Relaxed crystal structures

Ca4PtZn3 (Pmm2), relaxed in r2SCAN:
{"group": "Pmm2", "cell": {"a": 4.176, "b": 4.364, "c": 11.059}, "sites": [["Ca", "1a", 0, 0, 0], ["Ca", "1b", 0, 0.5, 0.3036], ["Ca", "1c", 0.5, 0, 0.5252], ["Ca", "1d", 0.5, 0.5, 0.7981], ["Pt", "1a", 0, 0, 0.7198], ["Zn", "1b", 0, 0.5, 0.5983], ["Zn", "1c", 0.5, 0, 0.2188], ["Zn", "1d", 0.5, 0.5, 0.0938]]}

Sr5Pt2Zn5 (Cmcm), relaxed in r2SCAN:
{"group": "Cmcm", "cell": {"a": 4.45, "b": 65.249, "c": 4.389}, "sites": [["Sr", "4c", 0, 0.4696, 0.25], ["Sr", "4c", 0, 0.5827, 0.25], ["Sr", "4c", 0, 0.8794, 0.25], ["Sr", "4c", 0, 0.1799, 0.25], ["Sr", "4c", 0, 0.7677, 0.25], ["Pt", "4c", 0, 0.9315, 0.25], ["Pt", "4c", 0, 0.7174, 0.25], ["Zn", "4c", 0, 0.0094, 0.25], ["Zn", "4c", 0, 0.0483, 0.25], ["Zn", "4c", 0, 0.6374, 0.25], ["Zn", "4c", 0, 0.342, 0.25], ["Zn", "4c", 0, 0.3025, 0.25]]}

PtZn2Ga (Fm-3m), relaxed in r2SCAN:
{"group": "Fm-3m", "cell": {"a": 6.173}, "sites": [["Pt", "4a", 0, 0, 0], ["Ga", "4b", 0.5, 0.5, 0.5], ["Zn", "8c", 0.25, 0.25, 0.25]]}

Sr2PtZn3 (Cm), relaxed in r2SCAN:
{"group": "Cm", "cell": {"a": 12.09, "b": 4.247, "c": 9.061, "beta": 142.41}, "sites": [["Sr", "2a", 0.25, 0, 0.705], ["Sr", "2a", 0.784, 0, 0.3764], ["Pt", "2a", 0.0549, 0, 0.9502], ["Zn", "2a", 0.3868, 0, 0.2007], ["Zn", "2a", 0.6266, 0, 0.8726], ["Zn", "2a", 0.9591, 0, 0.1233]]}

CaPt2Zn4 (P42/mnm), relaxed in r2SCAN:
{"group": "P4_2/mnm", "cell": {"a": 7.527, "c": 4.184}, "sites": [["Ca", "2a", 0, 0, 0], ["Pt", "4f", 0.2785, 0.2785, 0], ["Zn", "8i", 0.1466, 0.5955, 0]]}

CaPt2Zn4 (I4/mmm), relaxed in r2SCAN:
{"group": "I4/mmm", "cell": {"a": 6.45, "c": 5.413}, "sites": [["Ca", "2a", 0, 0, 0], ["Pt", "4d", 0, 0.5, 0.25], ["Zn", "8h", 0.3094, 0.3094, 0]]}

CaPt2Zn4 (P42/mnm), relaxed in PBEsol:
{"group": "P4_2/mnm", "cell": {"a": 7.464, "c": 4.182}, "sites": [["Ca", "2a", 0, 0, 0], ["Pt", "4f", 0.2784, 0.2784, 0], ["Zn", "8i", 0.1456, 0.5965, 0]]}

LaPt2Zn4 (P42/mnm), relaxed in r2SCAN:
{"group": "P4_2/mnm", "cell": {"a": 7.629, "c": 4.227}, "sites": [["La", "2a", 0, 0, 0], ["Pt", "4f", 0.2792, 0.2792, 0], ["Zn", "8i", 0.1485, 0.592, 0]]}

CaPtCuZn4 (Cmmm), relaxed in r2SCAN:
{"group": "Cmmm", "cell": {"a": 10.405, "b": 10.638, "c": 4.146}, "sites": [["Ca", "2a", 0, 0, 0], ["Ca", "2c", 0.5, 0, 0.5], ["Pt", "4g", 0.2786, 0, 0], ["Cu", "4j", 0, 0.2201, 0.5], ["Zn", "8p", 0.375, 0.2252, 0], ["Zn", "8q", 0.2786, 0.3694, 0.5]]}
